Relaxed structures: Al0.625Ga0.375As/In0.1875Ga0.8125As0.5625P0.4375 on GaAs(001)

Each layer is strained to the substrate's lattice, and an alloy is one quasirandom cell.

A superlattice of the two layers (Al17As37Ga27In4P11), relaxed in r2SCAN:
96
Lattice="7.9917 0 0 0 7.9917 0 0 0 33.8782" pbc="T T T"
Al 3.994 0.004 0.671
Al 0.018 4.036 0.683
Ga 3.984 3.998 0.701
Al 0.008 7.96 0.698
As 1.995 4.001 2.126
As 6.002 4.002 2.097
As 2.008 7.99 2.109
As 5.99 7.988 2.098
Al 1.997 1.997 3.528
Al 5.997 2.001 3.514
Al 2.005 5.998 3.536
Al 5.99 5.994 3.524
As 4.001 1.999 4.937
As 7.989 1.995 4.94
As 4.001 5.995 4.949
As 7.989 5.999 4.939
Al 0.001 0.001 6.362
Ga 3.999 0.003 6.368
Ga -0.001 3.997 6.36
Ga 3.997 3.994 6.365
As 1.995 0.001 7.783
As 5.999 0.001 7.782
As 1.996 3.996 7.784
As 5.995 3.996 7.784
Al 1.995 1.998 9.199
Ga 5.993 1.997 9.204
Al 1.995 5.995 9.198
Ga 5.993 5.995 9.203
As 0.001 1.998 10.627
As 3.993 1.988 10.617
As 0.001 5.994 10.628
As 3.993 6.003 10.616
Al 7.986 0.001 12.049
Ga 4.001 3.996 12.018
Al 7.981 3.995 12.046
Al 3.999 7.991 12.052
As 2.011 3.994 13.44
As 1.995 0 13.469
As 5.994 0 13.478
As 5.975 3.993 13.465
Al 2.016 2.012 14.876
Al 5.969 2.001 14.898
Al 2.007 5.978 14.87
Al 5.978 5.988 14.891
As 3.981 1.975 16.336
As 0.008 2.082 16.251
As 0.006 5.907 16.261
As 3.982 6.011 16.32
Ga 3.989 4 17.715
In 0.05 0.006 17.801
Ga 0.005 3.989 17.762
Ga 3.949 7.978 17.796
As 5.899 -0.001 19.249
As 2.027 3.994 19.17
As 5.965 3.989 19.151
P 2.101 7.982 19.274
Ga 2.083 1.973 20.585
Ga 5.918 2.017 20.612
Ga 2.042 6.006 20.602
Ga 5.964 5.967 20.6
As 0.008 2.06 21.914
P 7.983 5.926 21.857
P 3.996 1.983 22.011
P 4.018 5.995 21.966
Ga 4.007 4.01 23.27
Ga 7.977 4.066 23.303
In 7.968 7.921 23.407
Ga 4.016 7.96 23.361
As 5.963 4.013 24.741
As 2.02 4.103 24.654
P 2.113 7.877 24.758
P 5.878 7.979 24.848
In 2.031 1.987 26.137
Ga 5.94 1.979 26.156
Ga 2.091 6.003 26.178
Ga 5.906 6.017 26.194
As 0.009 5.937 27.496
As 7.895 2.068 27.589
P 3.991 6 27.623
As 4.073 1.992 27.72
Ga 7.973 4.028 29.017
Ga 4.01 4.07 29.015
Ga 3.977 7.919 29.064
In 0.033 7.972 29.099
As 2.005 4.017 30.421
As 5.985 4.042 30.461
P 2.114 7.972 30.525
As 5.893 7.959 30.559
Ga 2.076 1.979 31.817
Ga 5.927 2.025 31.864
Ga 2.023 6.014 31.88
Ga 5.984 5.978 31.959
As 0.017 1.994 33.188
P 3.988 2.018 33.239
P 0.024 6.005 33.225
P 3.983 5.978 33.259
